Relaxed surfaces of CaMg4Te5 (R-3m)

Miller indices refer to the conventional cell with roughly a = 4.2 Å, c = 51.8 Å. A slab's termination, or an adsorbate's site, needn't be the most stable one. Unless it was free, the lattice is the bulk crystal's, which may come from another functional.

A (1 0 -1 10) slab (4 Ca, 16 Mg and 20 Te atoms), relaxed in r2SCAN+rVV10 with the first 20 atoms held:
40
Lattice="4.2456 0 0 0 21.2733 0 0 0 24.2726" pbc="T T F"
Te 2.123 10.859 10.515
Ca 0 8.563 10.634
Mg 0 12.914 10.566
Te 2.123 15.014 10.585
Mg 0 17.107 10.609
Te 2.123 19.2 10.634
Mg 0 0.02 10.658
Te 2.123 2.113 10.682
Mg 0 4.213 10.701
Te 2.123 6.268 10.752
Te 0 12.977 13.521
Te 0 0.045 13.639
Ca 2.123 10.682 13.639
Mg 2.123 15.032 13.571
Te 0 17.132 13.591
Mg 2.123 19.226 13.615
Mg 2.123 2.138 13.663
Te 0 4.231 13.687
Mg 2.123 6.331 13.707
Te 0 8.387 13.757
Te 0 8.727 7.397
Te 0 12.91 7.537
Te 0 0.005 7.63
Te 0 4.101 7.614
Ca 2.123 6.4 7.639
Te 0 17.107 7.581
Mg 2.123 10.769 7.711
Mg 2.123 15 7.776
Mg 2.123 19.188 7.826
Mg 2.123 2.084 7.862
Mg 0 0.057 16.447
Mg 0 17.161 16.41
Mg 0 4.245 16.497
Mg 0 8.476 16.562
Ca 0 12.846 16.633
Te 2.123 19.24 16.643
Te 2.123 2.139 16.692
Te 2.123 6.335 16.736
Te 2.123 15.144 16.658
Te 2.123 10.518 16.876

A (10-17) slab (8 Ca, 32 Mg and 40 Te atoms), relaxed in r2SCAN+rVV10:
80
Lattice="8.4913 0 0 -2.1228 19.3893 0 0 0 28.2092" pbc="T T F"
Te 2.118 4.4 7.273
Te 6.361 7.864 8.019
Mg 0.311 6.311 8.144
Mg 3.926 6.308 8.145
Te 2.119 8.498 8.193
Te 6.369 12.196 8.641
Te 2.129 12.34 8.669
Mg 0.004 10.335 8.785
Mg 4.253 10.319 8.78
Ca -0.009 14.544 9.111
Ca 4.257 14.553 9.112
Te 2.117 16.861 9.218
Te 6.374 16.855 9.208
Mg 2.119 3.507 9.93
Mg 0.008 18.766 10.019
Mg 4.238 18.762 9.985
Te -0.027 1.471 10.088
Te 4.276 1.488 10.091
Mg 6.371 3.401 10.814
Te -0.019 5.542 10.863
Te 4.257 5.549 10.867
Mg 6.365 7.624 10.954
Mg 2.124 7.739 11.167
Te -0.036 9.742 11.518
Te 4.281 9.747 11.519
Mg 2.123 11.91 11.598
Mg 6.37 11.881 11.789
Te 0.002 13.882 12.122
Te 4.246 13.881 12.122
Ca 2.129 16.175 12.329
Ca 6.364 16.177 12.319
Te 0 18.404 12.82
Te 4.246 18.426 12.81
Mg 0.024 1.112 12.995
Mg 4.222 1.114 12.994
Te 2.122 3.091 13.506
Te 6.368 3.113 13.613
Mg 0.063 5.187 13.766
Mg 4.182 5.187 13.767
Te 6.369 7.226 14.113
Te 2.122 7.282 14.096
Mg -0.063 9.322 14.443
Mg 4.31 9.321 14.442
Te 2.123 11.396 14.596
Te 6.369 11.417 14.703
Mg -0.024 13.397 15.214
Mg 4.269 13.394 15.215
Te 2.122 15.472 15.4
Te 6.368 15.494 15.389
Ca 0.005 17.721 15.891
Ca 4.24 17.723 15.88
Te -0.002 0.626 16.087
Te 4.246 0.628 16.088
Mg 2.121 2.627 16.42
Mg 6.369 2.598 16.611
Te 0.036 4.766 16.691
Te 4.21 4.762 16.69
Mg 6.367 6.769 17.042
Mg 2.126 6.885 17.255
Te 0.019 8.966 17.346
Te 4.234 8.96 17.343
Mg 2.12 11.108 17.395
Te 0.027 13.037 18.121
Te 4.215 13.02 18.119
Mg 2.13 15.136 18.224
Mg 6.361 15.132 18.19
Mg 6.372 11.002 18.279
Te -0.006 17.043 19.001
Te 4.252 17.037 18.991
Ca 2.111 19.345 19.098
Ca -2.114 19.354 19.098
Mg -0.004 4.173 19.425
Mg 4.238 4.189 19.429
Te 6.362 2.168 19.54
Te 2.123 2.313 19.569
Te 6.373 6.011 20.016
Mg -0.311 8.198 20.065
Mg 4.565 8.2 20.064
Te 2.13 6.645 20.19
Te 6.373 10.109 20.936

A (2 1 -3 10) slab (8 Ca, 32 Mg and 40 Te atoms), relaxed in r2SCAN+rVV10:
80
Lattice="11.2329 0 0 1.6047 17.9945 0 0 0 24.5259" pbc="T T F"
Te 4.713 13.523 7.311
Te 9.636 17.67 7.308
Te 1.496 3.107 7.507
Te 6.296 6.641 7.507
Te 11.101 10.136 7.481
Ca 7.165 15.598 7.521
Mg 10.28 1.43 7.926
Mg 2.323 11.949 7.913
Mg 3.888 4.896 7.986
Mg 8.698 8.411 7.977
Te 5.604 17.846 8.733
Te 11.91 13.95 8.784
Te 2.343 6.94 8.925
Te 7.152 10.455 8.928
Ca 3.248 15.743 8.88
Te 8.766 3.451 8.951
Mg 6.574 1.375 9.066
Mg 9.718 11.967 9.136
Mg 11.366 4.926 9.194
Mg 4.924 8.463 9.173
Mg 2.39 1.974 10.015
Mg 11.923 9.099 10.034
Mg 5.5 12.66 9.964
Ca 10.386 16.31 10.042
Mg 7.113 5.575 10.054
Te 8.022 14.223 10.116
Te 0.068 0.157 10.216
Te 4.866 3.581 10.235
Te 3.235 10.698 10.231
Te 9.667 7.155 10.271
Mg 1.532 12.951 11.428
Mg 9.614 2.344 11.517
Mg 3.164 5.85 11.494
Mg 7.961 9.408 11.508
Ca 6.402 16.578 11.506
Te 3.984 14.571 11.642
Te 7.282 0.509 11.691
Te 5.642 7.507 11.741
Te 10.47 11.073 11.71
Te 0.866 3.955 11.754
Te 7.984 4.417 12.816
Te 1.579 7.983 12.785
Te 6.355 11.535 12.772
Te 11.172 14.981 12.835
Te 3.237 0.919 12.884
Mg 10.493 6.082 13.018
Mg 4.057 9.64 13.032
Mg 8.84 13.147 13.009
Ca 2.424 16.907 13.02
Mg 5.689 2.54 13.098
Te 3.986 4.793 14.295
Te 8.787 8.336 14.255
Te 2.355 11.909 14.291
Te 7.153 15.333 14.31
Te 10.432 1.268 14.41
Mg 6.531 6.391 14.492
Mg 11.341 9.915 14.472
Mg 4.832 13.517 14.511
Ca 9.673 17.175 14.484
Mg 1.721 2.83 14.562
Mg 7.088 10.564 15.332
Mg 8.736 3.524 15.39
Mg 2.298 7.027 15.353
Mg 11.88 14.115 15.46
Te 11.302 5.035 15.598
Te 4.878 8.551 15.601
Te 9.688 12.039 15.575
Ca 5.578 17.742 15.646
Te 6.544 1.54 15.742
Te 3.221 15.639 15.792
Mg 9.756 7.079 16.549
Mg 3.333 10.594 16.539
Mg 4.898 3.541 16.613
Mg 8.174 14.06 16.599
Te 7.353 5.354 17.045
Te 0.925 8.849 17.019
Te 5.725 12.383 17.019
Ca 1.661 17.887 17.005
Te 2.508 1.967 17.215
Te 10.422 15.815 17.218

A (10-14) slab (6 Ca, 24 Mg and 30 Te atoms), relaxed in r2SCAN+rVV10 with the first 24 atoms held:
60
Lattice="8.4913 0 0 0 18.0659 0 0 0 25.6911" pbc="T T F"
Mg 2.123 3.127 11.049
Mg 6.368 3.127 11.049
Te 2.123 11.967 11.103
Te 6.368 11.967 11.103
Te 0 5.101 11.766
Te 4.246 5.101 11.766
Mg 0 13.941 11.82
Mg 4.246 13.941 11.82
Mg 2.123 7.067 12.485
Mg 6.368 7.067 12.485
Te 2.123 15.862 12.552
Te 6.368 15.862 12.552
Ca 0 0 13.204
Ca 4.246 0 13.204
Te 0 9.033 13.204
Te 4.246 9.033 13.204
Te 2.123 2.204 13.856
Te 6.368 2.204 13.856
Mg 2.123 10.998 13.923
Mg 6.368 10.998 13.923
Mg 0 4.125 14.588
Mg 4.246 4.125 14.588
Te 0 12.965 14.642
Te 4.246 12.965 14.642
Te 0.008 11.324 7.36
Mg 8.49 2.893 8.214
Te 2.179 4.346 8.232
Te 6.304 4.336 8.24
Mg 1.785 13.09 8.532
Mg 6.704 13.076 8.522
Te 4.249 14.631 8.671
Te 8.478 15.176 8.914
Mg 8.486 6.069 9.093
Mg 4.246 6.15 9.169
Te 2.159 8.116 9.686
Te 6.34 8.114 9.664
Ca 2.282 16.96 9.708
Ca 6.193 16.976 9.667
Mg 0.004 10.069 9.871
Te 8.483 1.034 10.19
Te 4.245 1.163 10.247
Mg 4.254 9.888 10.546
Te 2.136 6.135 15.289
Te 6.357 6.163 15.326
Mg 6.354 15.131 15.253
Mg 4.426 8.142 15.847
Mg 8.342 8.13 15.785
Mg 2.124 14.89 15.855
Te 4.261 16.831 16.201
Te 8.472 16.833 16.169
Ca 6.37 0.976 16.733
Ca 2.119 0.999 16.766
Te 2.135 9.573 16.826
Te 6.362 10.213 16.938
Mg 0.363 11.748 17.163
Mg 3.882 11.762 17.174
Mg 2.126 4.473 17.423
Te 4.345 3.097 17.473
Te 8.389 3.111 17.475
Te 2.111 13.529 18.338
